Relaxed point defects in Ca2SnO4 (Pbam)

Each is one defect in a periodic cell, named by the atoms that it adds and removes. Nearby atoms may have rearranged, and its site needn't be the most stable one. Unless it was free, the lattice is the bulk crystal's, which may come from another functional.

One interstitial Ca atom (Ca21O40Sn10), relaxed in r2SCAN with the lattice free:
71
Lattice="5.8044 0.0228 -6.6767 -0.038 -9.6687 0.0005 -0.0179 -9.6676 -16.6736" pbc="T T T"
O 5.047 -17.687 -21.685
Sn 4.402 -10.112 -21.694
Ca 3.252 -17.591 -19.953
O 4.198 -14.942 -20.007
Ca 5.373 -12.664 -19.938
O 4.407 -10.172 -19.533
O 2.082 -16.296 -18.381
Sn 2.873 -14.466 -18.356
O 3.677 -12.643 -18.319
O 5.104 -7.712 -18.334
O 1.612 -9.16 -17.144
Ca 0.364 -16.215 -16.776
Ca 2.512 -11.348 -16.794
Ca 3.462 -7.779 -16.779
O 1.535 -14.031 -16.656
O 4.135 -14.977 -16.645
Ca 5.367 -12.69 -16.637
O 4.513 -10.075 -16.579
O 2.024 -16.445 -15.006
Sn 2.834 -14.487 -15.013
O 3.566 -12.585 -15.015
O 0.469 -11.157 -15.013
Sn 5.776 -9.615 -14.976
Ca 1.241 -8.995 -14.999
O 5.021 -7.713 -14.991
O 1.533 -14.001 -13.372
Ca 5.317 -12.708 -13.364
O 4.483 -10.106 -13.362
O 4.172 -5.279 -13.362
Ca 0.353 -16.179 -13.264
Ca 2.464 -11.385 -13.245
Ca 3.438 -7.758 -13.23
O 1.639 -9.189 -12.857
Sn 2.852 -14.444 -11.654
O 3.645 -12.6 -11.681
O 5.062 -7.726 -11.681
O 2.116 -6.616 -11.65
O 0.796 -11.574 -11.58
Sn 0.086 -9.642 -11.554
O 4.496 -10.101 -10.132
O 1.549 -14.021 -9.985
Ca 2.485 -11.361 -9.961
Ca 3.333 -7.917 -10.032
Ca 0.459 -6.56 -9.965
O 4.219 -5.259 -10.035
Ca 5.372 -3.036 -10.046
O 1.318 -9.167 -9.88
O 5.04 -7.716 -8.406
Sn 2.919 -4.829 -8.356
O 3.698 -2.985 -8.363
O 0.732 -11.543 -8.327
O 2.137 -6.686 -8.347
O 4.35 -10.148 -7.18
Ca 3.304 -7.901 -6.751
Ca 2.361 -11.491 -6.735
O 1.26 -9.155 -6.695
Ca 0.46 -6.574 -6.675
O 4.219 -5.303 -6.683
O 1.614 -4.346 -6.677
Ca 5.404 -3.019 -6.748
O 0.723 -11.568 -5.049
Sn 0 -9.661 -5.049
O 2.157 -6.694 -5.014
Sn 2.93 -4.832 -5.017
O 3.755 -2.97 -5.019
O 1.274 -9.184 -3.432
Ca 0.414 -6.563 -3.383
O 1.622 -4.311 -3.373
Ca 2.396 -1.816 -3.334
Sn 0.042 -9.635 -1.789
O 0.792 -1.907 -1.723
